Relaxed structures from a DFT study of the CsCl-type RuSi(110) / 6.7 Cl atoms per nm² / CsCl-type RuSi(110) junction

They can include metastable forms and reference structures, such as a clean host or a free molecule. Learned potentials proposed many of the starting structures, and made any amorphous part.

The stack (4 Cl, 50 Ru and 50 Si atoms), relaxed in r2SCAN under constraints:
104
Lattice="7.137 0 0 2.379 8.411 0 0 0 35" pbc="T T F"
Si 3.569 0 6.5
Ru 5.948 0.841 6.5
Si 1.19 1.682 6.5
Ru 3.568 2.523 6.5
Si 5.948 3.364 6.5
Ru 1.189 4.206 6.5
Si 3.568 5.047 6.5
Ru 5.948 5.888 6.5
Si 8.327 6.729 6.5
Ru 3.568 7.57 6.5
Si 0 0 8.56
Ru 2.379 0.841 8.56
Si 4.758 1.682 8.56
Ru 7.137 2.523 8.56
Si 2.379 3.364 8.56
Ru 4.758 4.206 8.56
Si 7.137 5.047 8.56
Ru 2.379 5.888 8.56
Si 4.758 6.729 8.56
Ru 7.137 7.57 8.56
Ru 5.951 0.841 10.627
Si 1.191 1.685 10.596
Ru 3.571 2.525 10.605
Si 5.945 3.364 10.595
Ru 1.189 4.206 10.618
Si 3.569 5.048 10.598
Ru 5.947 5.888 10.61
Si 8.326 6.725 10.598
Ru 3.565 7.568 10.624
Si 5.949 8.409 10.597
Ru 2.39 0.851 12.632
Ru 4.758 4.203 12.628
Ru 7.132 7.559 12.646
Si 4.766 1.674 12.735
Ru 7.144 2.537 12.667
Si 2.396 3.362 12.727
Si 7.119 5.05 12.738
Ru 2.371 5.877 12.67
Si 4.758 6.728 12.737
Si 2.379 8.41 12.748
Si 3.573 0.002 14.691
Ru 5.907 0.778 14.723
Si 1.184 1.69 14.671
Ru 3.604 2.558 14.688
Si 5.957 3.366 14.71
Si 3.556 5.05 14.706
Ru 5.906 5.831 14.707
Si 8.324 6.707 14.712
Ru 3.624 7.642 14.708
Ru 1.211 4.191 14.802
Cl 6.363 6.37 17.118
Cl 3.231 7.076 17.11
Cl 6.32 1.431 17.16
Cl 3.03 2.369 17.191
Si 1.356 3.984 17.176
Ru 5.827 0.774 19.514
Ru 3.702 2.727 19.538
Si 6.051 3.397 19.548
Ru 1.239 4.376 19.473
Ru 5.929 5.907 19.543
Ru 3.56 7.589 19.538
Si 3.529 0.108 19.596
Si 3.56 5.176 19.564
Si 8.316 6.743 19.554
Si 7.142 0.115 21.406
Si 2.374 3.398 21.414
Si 4.761 1.744 21.469
Si 7.121 5.114 21.513
Si 4.758 6.789 21.493
Ru 2.38 0.898 21.612
Ru 7.134 2.606 21.603
Ru 4.758 4.299 21.635
Ru 2.374 5.965 21.637
Ru 7.122 7.612 21.622
Si 3.549 0.081 23.592
Ru 5.95 0.9 23.619
Si 1.192 1.751 23.624
Ru 3.574 2.592 23.627
Si 5.966 3.417 23.589
Ru 8.337 4.268 23.634
Si 3.575 5.111 23.627
Si 8.327 6.8 23.631
Ru 3.568 7.641 23.642
Ru 5.956 5.953 23.652
Si 7.139 0.067 25.666
Ru 2.381 0.908 25.666
Si 4.76 1.75 25.666
Ru 7.139 2.591 25.666
Si 2.381 3.432 25.666
Ru 4.76 4.273 25.666
Si 7.139 5.114 25.666
Ru 2.381 5.955 25.666
Si 4.76 6.796 25.666
Ru 7.139 7.637 25.666
Si 3.57 0.067 27.726
Ru 5.949 0.908 27.726
Si 1.191 1.75 27.726
Ru 3.57 2.591 27.726
Si 5.949 3.432 27.726
Ru 8.328 4.273 27.726
Si 3.57 5.114 27.726
Ru 5.949 5.955 27.726
Si 8.328 6.796 27.726
Ru 3.57 7.637 27.726

The stack (4 Cl, 50 Ru and 50 Si atoms), relaxed in r2SCAN under constraints:
104
Lattice="7.137 0 0 2.379 8.411 0 0 0 35" pbc="T T F"
Si 3.569 0 6.5
Ru 5.948 0.841 6.5
Si 1.19 1.682 6.5
Ru 3.568 2.523 6.5
Si 5.948 3.364 6.5
Ru 1.189 4.206 6.5
Si 3.568 5.047 6.5
Ru 5.948 5.888 6.5
Si 8.327 6.729 6.5
Ru 3.568 7.57 6.5
Si 0 0 8.56
Ru 2.379 0.841 8.56
Si 4.758 1.682 8.56
Ru 7.137 2.523 8.56
Si 2.379 3.364 8.56
Ru 4.758 4.206 8.56
Si 7.137 5.047 8.56
Ru 2.379 5.888 8.56
Si 4.758 6.729 8.56
Ru 7.137 7.57 8.56
Ru 5.952 0.854 10.613
Si 1.209 1.666 10.628
Ru 3.572 2.515 10.591
Si 5.95 3.368 10.594
Ru 1.191 4.205 10.575
Si 3.566 5.05 10.597
Ru 5.946 5.9 10.583
Si 8.305 6.744 10.632
Ru 3.555 7.555 10.607
Si 5.948 8.409 10.611
Ru 2.361 0.838 12.616
Ru 7.158 2.566 12.614
Ru 4.764 4.217 12.573
Ru 2.353 5.846 12.621
Ru 7.143 7.555 12.626
Si 2.397 3.355 12.709
Si 7.125 5.052 12.717
Si 4.754 1.634 12.796
Si 4.776 6.764 12.819
Si 9.511 8.405 12.763
Si 1.204 1.678 14.632
Ru 3.625 2.638 14.647
Si 3.535 5.037 14.65
Ru 6.041 0.943 14.701
Si 6 3.384 14.658
Ru 5.931 5.782 14.69
Si 8.302 6.731 14.668
Ru 3.479 7.469 14.708
Ru 1.217 4.182 14.793
Cl 5.479 0.309 17.05
Cl 3.339 2.631 17.091
Si 1.46 3.974 17.094
Cl 5.704 5.317 17.119
Cl 4.01 8.059 17.051
Ru 1.241 4.137 19.437
Ru 5.988 0.805 19.522
Si 1.193 1.656 19.549
Si 6.012 3.296 19.538
Ru 6.002 5.86 19.535
Si 8.377 6.656 19.508
Ru 3.596 7.512 19.514
Ru 3.607 2.473 19.552
Si 3.582 5.028 19.552
Si 5.99 8.354 19.561
Si 4.801 1.63 21.511
Si 2.427 3.305 21.515
Si 7.156 5.012 21.509
Si 4.791 6.679 21.499
Si 2.412 8.358 21.491
Ru 2.407 0.785 21.595
Ru 7.18 2.488 21.584
Ru 4.794 4.156 21.593
Ru 2.4 5.825 21.576
Ru 7.178 7.524 21.597
Ru 5.986 0.801 23.62
Si 1.223 1.633 23.646
Ru 3.602 2.473 23.622
Si 5.983 3.32 23.645
Ru 1.224 4.157 23.626
Si 3.601 4.997 23.64
Ru 5.982 5.842 23.623
Si 8.361 6.681 23.647
Ru 3.596 7.512 23.617
Si 5.983 8.362 23.638
Ru 2.413 0.793 25.679
Si 4.792 1.634 25.679
Ru 7.171 2.475 25.679
Si 2.413 3.316 25.679
Ru 4.792 4.157 25.679
Si 7.171 4.999 25.679
Ru 2.413 5.84 25.679
Si 4.792 6.681 25.679
Ru 7.171 7.522 25.679
Si 2.413 8.363 25.679
Ru 5.982 0.793 27.739
Si 1.224 1.634 27.739
Ru 3.603 2.475 27.739
Si 5.982 3.316 27.739
Ru 1.224 4.157 27.739
Si 3.603 4.999 27.739
Ru 5.982 5.84 27.739
Si 8.361 6.681 27.739
Ru 3.603 7.522 27.739
Si 5.982 8.363 27.739

The stack (4 Cl, 50 Ru and 50 Si atoms), relaxed in r2SCAN under constraints:
104
Lattice="7.137 0 0 2.379 8.411 0 0 0 35" pbc="T T F"
Si 3.569 0 6.5
Ru 5.948 0.841 6.5
Si 1.19 1.682 6.5
Ru 3.568 2.523 6.5
Si 5.948 3.364 6.5
Ru 1.189 4.206 6.5
Si 3.568 5.047 6.5
Ru 5.948 5.888 6.5
Si 8.327 6.729 6.5
Ru 3.568 7.57 6.5
Si 0 0 8.56
Ru 2.379 0.841 8.56
Si 4.758 1.682 8.56
Ru 7.137 2.523 8.56
Si 2.379 3.364 8.56
Ru 4.758 4.206 8.56
Si 7.137 5.047 8.56
Ru 2.379 5.888 8.56
Si 4.758 6.729 8.56
Ru 7.137 7.57 8.56
Si 3.572 0.001 10.6
Ru 5.953 0.842 10.62
Si 1.193 1.688 10.598
Ru 3.576 2.528 10.604
Si 5.947 3.364 10.607
Ru 8.319 4.2 10.605
Si 3.565 5.04 10.598
Ru 5.943 5.887 10.62
Si 8.323 6.728 10.6
Ru 3.569 7.57 10.619
Ru 2.398 0.868 12.625
Ru 2.36 5.862 12.626
Si 0.003 0.002 12.722
Ru 7.143 2.531 12.654
Ru 4.751 4.198 12.653
Si 4.754 6.728 12.721
Ru 7.137 7.571 12.65
Si 4.76 1.681 12.758
Si 2.379 3.365 12.755
Si 7.135 5.048 12.757
Ru 3.57 7.572 14.629
Si 3.562 0.012 14.709
Ru 5.982 0.838 14.713
Si 1.213 1.66 14.711
Ru 3.554 2.498 14.734
Si 5.947 3.365 14.698
Ru 1.204 4.231 14.733
Si 3.546 5.068 14.713
Ru 5.912 5.889 14.712
Si 8.334 6.717 14.708
Cl 6.324 0.369 17.188
Cl 3.995 2.95 17.187
Cl 7.906 3.795 17.188
Cl 5.607 6.396 17.187
Ru 3.56 2.505 19.642
Ru 1.21 4.237 19.641
Si 3.567 0.018 19.666
Ru 5.987 0.844 19.662
Si 1.218 1.667 19.664
Si 5.952 3.371 19.676
Si 3.551 5.075 19.662
Ru 5.917 5.895 19.662
Si 8.339 6.723 19.667
Ru 3.576 7.578 19.745
Si 4.766 1.687 21.618
Si 2.385 3.371 21.62
Si 7.141 5.054 21.617
Si 0.009 0.008 21.653
Ru 2.404 0.874 21.749
Ru 7.149 2.538 21.721
Ru 4.757 4.204 21.722
Ru 2.366 5.868 21.748
Si 4.761 6.733 21.653
Ru 7.143 7.577 21.724
Si 3.578 0.008 23.774
Ru 5.958 0.849 23.754
Si 1.198 1.695 23.776
Ru 3.582 2.535 23.771
Si 5.953 3.371 23.768
Ru 8.324 4.207 23.77
Si 3.571 5.047 23.776
Ru 5.948 5.893 23.755
Si 8.328 6.734 23.774
Ru 3.574 7.577 23.755
Si 0.006 0.007 25.814
Ru 2.385 0.848 25.814
Si 4.764 1.689 25.814
Ru 7.143 2.53 25.814
Si 2.385 3.371 25.814
Ru 4.764 4.212 25.814
Si 7.143 5.053 25.814
Ru 2.385 5.894 25.814
Si 4.764 6.735 25.814
Ru 7.143 7.577 25.814
Si 3.574 0.007 27.875
Ru 5.953 0.848 27.875
Si 1.195 1.689 27.875
Ru 3.574 2.53 27.875
Si 5.953 3.371 27.875
Ru 1.195 4.212 27.875
Si 3.574 5.053 27.875
Ru 5.953 5.894 27.875
Si 8.332 6.735 27.875
Ru 3.574 7.577 27.875

The stack (4 Cl, 51 Ru and 51 Si atoms), relaxed in r2SCAN under constraints:
106
Lattice="7.137 0 0 2.379 8.411 0 0 0 35" pbc="T T F"
Si 3.569 0 6.5
Ru 5.948 0.841 6.5
Si 1.19 1.682 6.5
Ru 3.568 2.523 6.5
Si 5.948 3.364 6.5
Ru 1.189 4.206 6.5
Si 3.568 5.047 6.5
Ru 5.948 5.888 6.5
Si 8.327 6.729 6.5
Ru 3.568 7.57 6.5
Si 0 0 8.56
Ru 2.379 0.841 8.56
Si 4.758 1.682 8.56
Ru 7.137 2.523 8.56
Si 2.379 3.364 8.56
Ru 4.758 4.206 8.56
Si 7.137 5.047 8.56
Ru 2.379 5.888 8.56
Si 4.758 6.729 8.56
Ru 7.137 7.57 8.56
Ru 5.944 0.838 10.626
Si 1.206 1.672 10.621
Ru 3.577 2.528 10.609
Si 5.954 3.358 10.595
Ru 1.192 4.209 10.61
Si 3.566 5.05 10.591
Ru 5.946 5.89 10.612
Si 8.309 6.741 10.623
Ru 3.566 7.569 10.605
Si 5.945 8.41 10.596
Ru 2.373 0.843 12.629
Ru 7.141 2.535 12.643
Ru 4.765 4.21 12.636
Ru 2.382 5.896 12.632
Si 0.011 0.002 12.747
Si 4.751 1.656 12.749
Si 2.385 3.348 12.718
Si 7.142 5.052 12.73
Si 4.755 6.759 12.734
Ru 7.109 7.564 12.676
Si 3.576 4.998 14.646
Si 8.298 6.767 14.642
Ru 5.997 0.874 14.719
Si 1.262 1.623 14.693
Ru 3.572 2.492 14.702
Si 5.949 3.367 14.651
Ru 1.225 4.239 14.679
Ru 3.599 7.518 14.717
Ru 5.905 5.797 14.793
Si 3.702 0.027 15.239
Cl 6.502 1.342 17.163
Cl 3.809 3.124 17.163
Cl 8.074 4.328 17.163
Si 6.08 5.4 17.163
Cl 2.978 6.82 17.163
Ru 5.197 7.468 17.163
Si 3.702 0.027 19.088
Ru 5.905 5.797 19.534
Ru 5.997 0.874 19.607
Si 1.262 1.623 19.633
Ru 3.572 2.492 19.625
Ru 1.226 4.239 19.647
Ru 3.599 7.518 19.609
Si 5.95 3.367 19.675
Si 3.577 4.998 19.68
Si 8.298 6.767 19.684
Si 0.011 0.001 21.58
Si 4.751 1.656 21.577
Si 2.385 3.348 21.608
Si 7.143 5.052 21.596
Si 4.756 6.759 21.593
Ru 2.373 0.843 21.698
Ru 7.141 2.535 21.683
Ru 4.765 4.21 21.691
Ru 2.382 5.896 21.695
Ru 7.109 7.564 21.65
Ru 5.945 0.838 23.701
Si 1.207 1.672 23.706
Ru 3.577 2.527 23.717
Si 5.955 3.358 23.732
Ru 1.192 4.209 23.716
Si 3.567 5.05 23.735
Ru 5.947 5.89 23.714
Si 8.309 6.741 23.703
Ru 3.567 7.568 23.721
Si 5.945 8.409 23.731
Si 0.001 0 25.766
Ru 2.38 0.841 25.766
Si 4.759 1.682 25.766
Ru 7.138 2.523 25.766
Si 2.38 3.364 25.766
Ru 4.759 4.205 25.766
Si 7.138 5.046 25.766
Ru 2.38 5.887 25.766
Si 4.759 6.728 25.766
Ru 7.138 7.57 25.766
Si 3.569 0 27.827
Ru 5.948 0.841 27.827
Si 1.19 1.682 27.827
Ru 3.569 2.523 27.827
Si 5.948 3.364 27.827
Ru 1.19 4.205 27.827
Si 3.569 5.046 27.827
Ru 5.948 5.887 27.827
Si 8.327 6.728 27.827
Ru 3.569 7.57 27.827

The stack (4 Cl, 52 Ru and 52 Si atoms), relaxed in r2SCAN under constraints:
108
Lattice="7.137 0 0 2.379 8.411 0 0 0 35" pbc="T T F"
Si 3.569 0 6.5
Ru 5.948 0.841 6.5
Si 1.19 1.682 6.5
Ru 3.568 2.523 6.5
Si 5.948 3.364 6.5
Ru 1.189 4.206 6.5
Si 3.568 5.047 6.5
Ru 5.948 5.888 6.5
Si 8.327 6.729 6.5
Ru 3.568 7.57 6.5
Si 0 0 8.56
Ru 2.379 0.841 8.56
Si 4.758 1.682 8.56
Ru 7.137 2.523 8.56
Si 2.379 3.364 8.56
Ru 4.758 4.206 8.56
Si 7.137 5.047 8.56
Ru 2.379 5.888 8.56
Si 4.758 6.729 8.56
Ru 7.137 7.57 8.56
Ru 5.951 0.841 10.612
Si 1.195 1.687 10.596
Ru 3.562 2.522 10.602
Si 5.929 3.376 10.621
Ru 8.318 4.201 10.598
Si 3.57 5.042 10.607
Ru 5.943 5.887 10.602
Si 8.338 6.717 10.62
Ru 3.579 7.579 10.611
Si 5.955 8.409 10.601
Ru 7.153 2.524 12.631
Ru 4.76 4.183 12.632
Ru 2.354 5.9 12.606
Ru 7.11 7.566 12.629
Ru 2.392 0.863 12.656
Si 4.761 1.681 12.734
Si 7.133 5.045 12.731
Si 4.715 6.73 12.73
Si 2.384 8.396 12.722
Si 2.419 3.392 12.782
Si 1.175 1.668 14.635
Ru 5.948 0.803 14.659
Si 5.984 3.311 14.655
Ru 8.273 4.205 14.708
Ru 5.978 5.893 14.695
Si 8.384 6.716 14.709
Ru 3.586 7.576 14.707
Si 5.97 8.38 14.66
Ru 3.595 2.566 14.761
Si 3.846 4.958 15.444
Si 7.259 5.432 16.735
Ru 2.342 6.052 16.825
Ru 5.546 3.94 16.912
Cl 2.695 2.175 17.098
Cl 6.36 1.697 17.433
Cl 3.77 7.842 17.505
Cl 6.887 7.488 17.643
Si 3.281 4.198 17.859
Si 6.665 4.465 19.189
Ru 1.942 5.201 19.792
Ru 6.674 1.878 19.944
Ru 4.411 3.643 19.895
Ru 1.956 0.215 20.005
Si 4.284 1.101 20.013
Si 1.884 2.732 19.981
Si 4.383 6.093 20.03
Ru 6.712 6.946 19.982
Si 9.087 7.77 20.017
Si 0.757 1.065 21.935
Si 5.569 2.756 21.942
Si 3.147 4.426 21.88
Si 7.88 6.059 21.913
Ru 5.517 0.221 22.033
Ru 3.169 1.934 22.008
Ru 7.925 3.576 22.035
Ru 3.101 6.907 21.999
Si 5.52 7.787 21.962
Ru 5.518 5.283 22.067
Ru 1.945 0.218 24.027
Si 1.939 2.764 24.048
Si 4.332 1.069 24.072
Ru 6.711 1.902 24.058
Ru 4.328 3.576 24.068
Si 6.711 4.427 24.075
Ru 1.951 5.272 24.065
Si 4.344 6.088 24.053
Ru 6.713 6.959 24.072
Si 9.08 7.783 24.069
Ru 5.52 0.22 26.108
Si 0.762 1.061 26.108
Ru 3.141 1.903 26.108
Si 5.52 2.744 26.108
Ru 7.899 3.585 26.108
Si 3.141 4.426 26.108
Ru 5.52 5.267 26.108
Si 7.899 6.108 26.108
Ru 3.141 6.949 26.108
Si 5.52 7.79 26.108
Ru 1.952 0.22 28.169
Si 4.331 1.061 28.169
Ru 6.71 1.903 28.169
Si 1.952 2.744 28.169
Ru 4.331 3.585 28.169
Si 6.71 4.426 28.169
Ru 1.952 5.267 28.169
Si 4.331 6.108 28.169
Ru 6.71 6.949 28.169
Si 9.089 7.79 28.169

The stack (4 Cl, 49 Ru and 49 Si atoms), relaxed in r2SCAN under constraints:
102
Lattice="7.137 0 0 2.379 8.411 0 0 0 35" pbc="T T F"
Si 3.569 0 6.5
Ru 5.948 0.841 6.5
Si 1.19 1.682 6.5
Ru 3.568 2.523 6.5
Si 5.948 3.364 6.5
Ru 1.189 4.206 6.5
Si 3.568 5.047 6.5
Ru 5.948 5.888 6.5
Si 8.327 6.729 6.5
Ru 3.568 7.57 6.5
Si 0 0 8.56
Ru 2.379 0.841 8.56
Si 4.758 1.682 8.56
Ru 7.137 2.523 8.56
Si 2.379 3.364 8.56
Ru 4.758 4.206 8.56
Si 7.137 5.047 8.56
Ru 2.379 5.888 8.56
Si 4.758 6.729 8.56
Ru 7.137 7.57 8.56
Si 3.571 0.005 10.598
Ru 5.955 0.846 10.607
Si 1.192 1.681 10.604
Ru 3.56 2.515 10.604
Si 5.946 3.356 10.599
Ru 8.323 4.207 10.617
Si 3.563 5.045 10.598
Ru 5.946 5.887 10.622
Si 8.328 6.733 10.6
Ru 3.575 7.574 10.618
Ru 4.737 4.175 12.623
Ru 2.38 5.892 12.641
Ru 7.154 7.597 12.632
Ru 2.387 0.848 12.657
Ru 7.139 2.52 12.651
Si 7.135 5.049 12.719
Si 4.761 6.736 12.724
Si 0.008 0.001 12.757
Si 4.755 1.68 12.755
Si 2.376 3.361 12.752
Ru 5.928 5.87 14.628
Ru 5.944 0.826 14.726
Si 1.213 1.676 14.716
Ru 3.564 2.529 14.739
Si 5.939 3.373 14.68
Ru 8.304 4.229 14.707
Si 3.558 5.041 14.681
Si 8.304 6.747 14.699
Ru 3.597 7.568 14.715
Si 5.963 8.399 14.744
Cl 6.441 1.152 17.156
Cl 3.66 3.131 17.224
Cl 7.762 4.75 17.159
Cl 3.91 6.821 17.219
Ru 5.902 0.672 19.548
Ru 3.531 2.42 19.536
Ru 8.12 4.15 19.509
Ru 3.669 7.623 19.513
Si 3.561 0.026 19.561
Si 1.169 1.601 19.563
Si 5.898 3.256 19.641
Si 8.425 6.632 19.588
Si 2.351 3.348 21.396
Si 7.051 5.016 21.44
Si 4.758 6.623 21.39
Si 4.742 1.598 21.504
Si 2.4 8.328 21.499
Ru 2.379 0.797 21.639
Ru 7.127 2.436 21.603
Ru 4.751 4.13 21.611
Ru 2.359 5.812 21.594
Ru 7.1 7.48 21.598
Ru 5.944 0.765 23.621
Si 1.187 1.614 23.633
Si 5.921 3.306 23.599
Ru 1.179 4.124 23.613
Si 3.561 4.977 23.63
Ru 5.94 5.816 23.62
Si 8.335 6.635 23.585
Ru 3.563 7.49 23.618
Si 5.937 8.33 23.628
Ru 3.567 2.452 23.652
Ru 2.371 0.765 25.662
Si 4.75 1.606 25.662
Ru 7.129 2.447 25.662
Si 2.371 3.288 25.662
Ru 4.75 4.13 25.662
Si 7.129 4.971 25.662
Ru 2.371 5.812 25.662
Si 4.75 6.653 25.662
Ru 7.129 7.494 25.662
Si 2.371 8.335 25.662
Ru 5.94 0.765 27.722
Si 1.182 1.606 27.722
Ru 3.561 2.447 27.722
Si 5.94 3.288 27.722
Ru 1.182 4.13 27.722
Si 3.561 4.971 27.722
Ru 5.94 5.812 27.722
Si 8.319 6.653 27.722
Ru 3.561 7.494 27.722
Si 5.94 8.335 27.722

One of the parted halves (1 Cl, 25 Ru and 25 Si atoms), relaxed in r2SCAN with the first 20 atoms held:
51
Lattice="7.137 0 0 2.379 8.411 0 0 0 35" pbc="T T F"
Si 3.569 0 6.5
Ru 5.948 0.841 6.5
Si 1.19 1.682 6.5
Ru 3.568 2.523 6.5
Si 5.948 3.364 6.5
Ru 1.189 4.206 6.5
Si 3.568 5.047 6.5
Ru 5.948 5.888 6.5
Si 8.327 6.729 6.5
Ru 3.568 7.57 6.5
Si 0 0 8.56
Ru 2.379 0.841 8.56
Si 4.758 1.682 8.56
Ru 7.137 2.523 8.56
Si 2.379 3.364 8.56
Ru 4.758 4.206 8.56
Si 7.137 5.047 8.56
Ru 2.379 5.888 8.56
Si 4.758 6.729 8.56
Ru 7.137 7.57 8.56
Ru 5.948 0.842 10.618
Si 1.194 1.683 10.611
Ru 3.574 2.526 10.605
Si 5.947 3.365 10.61
Ru 1.195 4.208 10.598
Si 3.566 5.048 10.619
Ru 5.942 5.88 10.594
Si 8.327 6.725 10.609
Ru 3.567 7.571 10.6
Si 5.946 8.404 10.623
Ru 2.38 0.842 12.62
Ru 7.159 2.549 12.631
Ru 4.759 4.214 12.636
Ru 2.39 5.89 12.629
Ru 7.123 7.538 12.628
Si 0.01 0.002 12.712
Si 4.755 1.681 12.713
Si 7.141 5.048 12.715
Si 2.388 3.361 12.752
Si 4.757 6.732 12.758
Ru 5.941 0.819 14.628
Ru 3.567 2.49 14.659
Si 5.931 3.286 14.74
Ru 8.307 4.252 14.672
Si 3.572 5.052 14.745
Ru 5.962 5.801 14.69
Ru 3.571 7.606 14.664
Si 5.962 8.384 14.745
Si 1.145 1.715 14.795
Si 8.369 6.784 14.816
Cl 7.449 5.632 16.825

One of the parted halves (1 Cl, 25 Ru and 24 Si atoms), relaxed in r2SCAN with the first 20 atoms held:
50
Lattice="7.137 0 0 2.379 8.411 0 0 0 35" pbc="T T F"
Si 3.569 0 6.5
Ru 5.948 0.841 6.5
Si 1.19 1.682 6.5
Ru 3.568 2.523 6.5
Si 5.948 3.364 6.5
Ru 1.189 4.206 6.5
Si 3.568 5.047 6.5
Ru 5.948 5.888 6.5
Si 8.327 6.729 6.5
Ru 3.568 7.57 6.5
Si 0 0 8.56
Ru 2.379 0.841 8.56
Si 4.758 1.682 8.56
Ru 7.137 2.523 8.56
Si 2.379 3.364 8.56
Ru 4.758 4.206 8.56
Si 7.137 5.047 8.56
Ru 2.379 5.888 8.56
Si 4.758 6.729 8.56
Ru 7.137 7.57 8.56
Ru 5.948 0.848 10.595
Si 1.203 1.669 10.639
Ru 3.571 2.52 10.599
Si 5.951 3.364 10.607
Ru 1.192 4.211 10.583
Si 3.562 5.05 10.605
Ru 5.947 5.897 10.584
Si 8.31 6.742 10.638
Ru 3.56 7.563 10.591
Si 5.947 8.408 10.614
Ru 2.358 0.832 12.615
Ru 7.144 2.542 12.594
Ru 4.772 4.223 12.586
Ru 2.374 5.877 12.614
Ru 7.153 7.561 12.614
Si 2.369 3.363 12.714
Si 7.135 5.048 12.721
Si 4.737 1.642 12.758
Si 4.768 6.75 12.758
Si 2.392 8.397 12.75
Ru 6.036 0.933 14.635
Ru 3.601 2.592 14.62
Si 1.222 1.63 14.681
Si 5.925 3.453 14.717
Ru 8.295 4.194 14.652
Si 3.522 4.963 14.694
Ru 5.887 5.865 14.683
Si 8.315 6.763 14.705
Ru 3.525 7.433 14.702
Cl 5.301 7.485 16.408

One of the parted halves (3 Cl, 26 Ru and 27 Si atoms), relaxed in r2SCAN with the first 20 atoms held:
56
Lattice="7.137 0 0 2.379 8.411 0 0 0 35" pbc="T T F"
Si 0.187 0.484 25.739
Ru 2.566 1.325 25.739
Si 4.945 2.166 25.739
Ru 7.324 3.007 25.739
Si 2.566 3.848 25.739
Ru 4.945 4.689 25.739
Si 7.324 5.53 25.739
Ru 2.566 6.371 25.739
Si 4.945 7.212 25.739
Ru 7.324 8.054 25.739
Si 3.756 0.484 27.8
Ru 6.135 1.325 27.8
Si 1.377 2.166 27.8
Ru 3.756 3.007 27.8
Si 6.135 3.848 27.8
Ru 1.377 4.689 27.8
Si 3.756 5.53 27.8
Ru 6.135 6.371 27.8
Si 8.514 7.212 27.8
Ru 3.756 8.054 27.8
Cl 2.537 4.489 15.84
Cl 5.641 2.43 15.87
Cl 4.072 8.169 16.279
Ru 2.594 1.294 17.625
Si 4.871 1.886 17.693
Si 2.36 3.637 17.691
Si 3.74 0.401 19.53
Si 1.274 2.124 19.469
Ru 3.88 3.171 19.494
Si 6.223 3.845 19.513
Si 8.532 7.192 19.464
Ru 6.077 1.32 19.629
Ru 1.391 4.645 19.58
Si 3.775 5.593 19.568
Ru 6.177 6.353 19.681
Ru 3.73 8.006 19.656
Si 0.209 0.448 21.6
Ru 2.599 1.387 21.59
Si 4.954 2.17 21.595
Si 2.555 3.857 21.568
Si 7.293 5.549 21.634
Si 4.947 7.205 21.587
Ru 7.323 2.998 21.652
Ru 4.926 4.668 21.675
Ru 2.536 6.351 21.655
Ru 7.32 8.065 21.678
Si 3.76 0.491 23.674
Ru 6.142 1.328 23.702
Si 1.38 2.17 23.682
Ru 3.752 2.998 23.705
Si 6.137 3.844 23.688
Ru 1.373 4.684 23.701
Si 3.751 5.525 23.682
Ru 6.127 6.37 23.697
Si 8.507 7.213 23.69
Ru 3.764 8.065 23.666

One of the parted halves (25 Ru and 25 Si atoms), relaxed in r2SCAN with the first 20 atoms held:
50
Lattice="7.137 0 0 2.379 8.411 0 0 0 35" pbc="T T F"
Si 3.569 0 6.5
Ru 5.948 0.841 6.5
Si 1.19 1.682 6.5
Ru 3.568 2.523 6.5
Si 5.948 3.364 6.5
Ru 1.189 4.206 6.5
Si 3.568 5.047 6.5
Ru 5.948 5.888 6.5
Si 8.327 6.729 6.5
Ru 3.568 7.57 6.5
Si 0 0 8.56
Ru 2.379 0.841 8.56
Si 4.758 1.682 8.56
Ru 7.137 2.523 8.56
Si 2.379 3.364 8.56
Ru 4.758 4.206 8.56
Si 7.137 5.047 8.56
Ru 2.379 5.888 8.56
Si 4.758 6.729 8.56
Ru 7.137 7.57 8.56
Si 3.568 0 10.616
Ru 5.947 0.842 10.602
Si 1.189 1.682 10.617
Ru 3.568 2.523 10.602
Si 5.948 3.364 10.616
Ru 1.189 4.206 10.602
Si 3.568 5.047 10.617
Ru 5.947 5.888 10.602
Si 8.327 6.729 10.617
Ru 3.568 7.57 10.602
Ru 2.379 0.84 12.626
Ru 7.138 2.524 12.626
Ru 4.758 4.204 12.626
Ru 2.379 5.887 12.625
Ru 7.138 7.57 12.626
Si 0 0 12.726
Si 4.757 1.683 12.725
Si 2.378 3.365 12.726
Si 7.137 5.047 12.725
Si 4.757 6.729 12.725
Ru 5.947 0.844 14.652
Ru 3.566 2.522 14.652
Ru 8.326 4.208 14.653
Ru 5.946 5.889 14.651
Ru 3.566 7.569 14.653
Si 3.568 -0.001 14.781
Si 1.188 1.683 14.779
Si 5.945 3.366 14.781
Si 3.568 5.046 14.779
Si 8.324 6.731 14.78

One of the parted halves (4 Cl, 26 Ru and 26 Si atoms), relaxed in r2SCAN with the first 20 atoms held:
56
Lattice="7.137 0 0 2.379 8.411 0 0 0 35" pbc="T T F"
Si 0.187 0.484 25.739
Ru 2.566 1.325 25.739
Si 4.945 2.166 25.739
Ru 7.324 3.007 25.739
Si 2.566 3.848 25.739
Ru 4.945 4.689 25.739
Si 7.324 5.53 25.739
Ru 2.566 6.371 25.739
Si 4.945 7.212 25.739
Ru 7.324 8.054 25.739
Si 3.756 0.484 27.8
Ru 6.135 1.325 27.8
Si 1.377 2.166 27.8
Ru 3.756 3.007 27.8
Si 6.135 3.848 27.8
Ru 1.377 4.689 27.8
Si 3.756 5.53 27.8
Ru 6.135 6.371 27.8
Si 8.514 7.212 27.8
Ru 3.756 8.054 27.8
Cl 4.459 4.027 15.804
Cl 1.511 4.53 16.993
Cl 4.075 7.634 17.005
Cl 5.285 0.919 17.098
Si 3.272 3.342 17.327
Ru 2.876 1.088 17.75
Si 1.442 2.121 19.416
Ru 3.695 7.946 19.528
Ru 6.141 1.395 19.554
Ru 3.771 3.115 19.616
Si 6.117 3.889 19.57
Ru 1.339 4.663 19.582
Si 8.507 7.202 19.584
Si 3.828 0.496 19.693
Si 3.798 5.51 19.655
Ru 6.153 6.4 19.682
Si 0.193 0.495 21.494
Ru 2.553 1.312 21.626
Si 4.982 2.166 21.58
Si 2.526 3.857 21.574
Si 7.31 5.519 21.584
Ru 2.538 6.363 21.648
Si 4.92 7.214 21.576
Ru 7.322 2.998 21.652
Ru 4.938 4.685 21.695
Ru 7.354 8.088 21.672
Si 3.752 0.492 23.697
Ru 6.136 1.333 23.701
Si 1.369 2.166 23.695
Ru 3.741 2.995 23.69
Si 6.147 3.841 23.694
Ru 1.376 4.69 23.69
Si 3.754 5.53 23.704
Ru 6.142 6.384 23.682
Si 8.522 7.218 23.707
Ru 3.752 8.053 23.676
